Relaxed point defects in Pd2PtSe3 (P42/mbc)

Each is one defect in a periodic cell, named by the atoms that it adds and removes. Nearby atoms may have rearranged, and its site needn't be the most stable one. Unless it was free, the lattice is the bulk crystal's, which may come from another functional.

One Se vacancy (Pd32Pt16Se47), relaxed in r2SCAN:
95
Lattice="0 11.6722 -7.0892 11.6722 0 -7.0892 0 -11.6722 -7.0892" pbc="T T T"
Pt 10.025 -3.122 -17.694
Pd 10.11 0.504 -17.701
Se 7.902 4.496 -16.183
Se 9.641 -1.3 -16.094
Se 4.685 -1.116 -16.097
Pd 7.149 -1.326 -16.025
Se 6.955 1.119 -15.961
Pd 10.363 4.524 -15.969
Pd 10.36 -7.146 -15.932
Se 10.583 -4.68 -15.924
Pd 4.507 1.334 -15.938
Se 10.548 6.977 -15.93
Se 7.152 -3.776 -15.789
Se 10.361 2.067 -15.768
Pd 5.303 -4.233 -14.236
Pt 8.977 -4.183 -14.181
Pt 3.155 -1.647 -14.22
Pt 8.52 1.657 -14.188
Pd 6.367 4.293 -14.195
Pt 8.981 7.5 -14.158
Pd 11.229 -1.52 -14.114
Pd 11.124 10.143 -14.149
Se 10.331 -9.646 -12.573
Se 7.124 -3.785 -12.621
Se 1.323 -2.041 -12.593
Se 10.351 2.067 -12.597
Se 4.538 3.787 -12.612
Se 7.11 7.863 -12.568
Pd 10.325 -7.183 -12.406
Se 10.522 -4.717 -12.393
Pd 7.158 -1.327 -12.394
Se 4.702 -1.134 -12.406
Se 6.964 1.128 -12.406
Pd 4.509 1.322 -12.418
Pd 10.36 4.523 -12.406
Se 10.547 6.988 -12.385
Se 7.862 -7.177 -12.239
Se 3.795 -4.513 -12.219
Se 9.623 -1.298 -12.2
Se 2.051 1.287 -12.191
Se 7.903 4.515 -12.215
Pd 6.975 10.276 -12.163
Se 9.509 10.367 -12.182
Pt 4.249 9.087 -10.899
Pt 7.423 -9.02 -10.677
Pd 4.307 -6.384 -10.663
Pd 7.374 -5.348 -10.659
Pd 4.317 5.393 -10.698
Pt 10.031 -3.139 -10.621
Pt 4.189 -2.681 -10.592
Pd 1.604 -0.533 -10.576
Pd 10.129 0.531 -10.617
Pt 7.493 2.684 -10.624
Pt 1.653 3.141 -10.631
Pd 7.364 6.318 -10.636
Se 3.799 7.28 -9.206
Se 3.818 -4.549 -9.068
Se 2.05 -10.335 -9.033
Se 9.622 -1.297 -9.05
Se 2.06 1.316 -9.023
Se 7.903 4.525 -9.044
Se 1.141 -6.961 -8.882
Pd 7.17 -1.329 -8.874
Se 6.955 1.118 -8.851
Se 1.156 4.747 -8.888
Pd 1.34 7.215 -8.933
Pd 1.379 -4.496 -8.79
Pd 4.51 1.313 -8.787
Se 4.539 -7.887 -8.673
Se 7.174 -3.786 -8.69
Se 4.72 -1.151 -8.715
Se 4.536 3.805 -8.718
Se 1.287 9.655 -8.655
Se 10.333 2.066 -8.629
Se 1.444 -2.037 -8.517
Pd 0.488 -10.134 -7.064
Pt 2.697 -7.477 -7.102
Pd 5.348 -4.294 -7.128
Pd 0.482 1.528 -7.087
Pt 2.714 4.189 -7.118
Pd 6.34 4.274 -7.112
Pt 8.488 1.587 -7.046
Pt 3.251 -1.587 -6.824
Pd 4.44 1.139 -5.56
Se 4.531 3.673 -5.541
Se 1.335 -2.054 -5.4
Se 1.119 -6.986 -5.33
Pd 1.313 -4.523 -5.317
Se 6.852 1.016 -5.317
Se 1.152 4.711 -5.338
Pd 1.339 7.175 -5.317
Se 3.782 -4.501 -5.234
Se 2.027 1.274 -5.155
Pt 1.664 3.145 -3.565
Pd 1.542 -0.488 -3.506
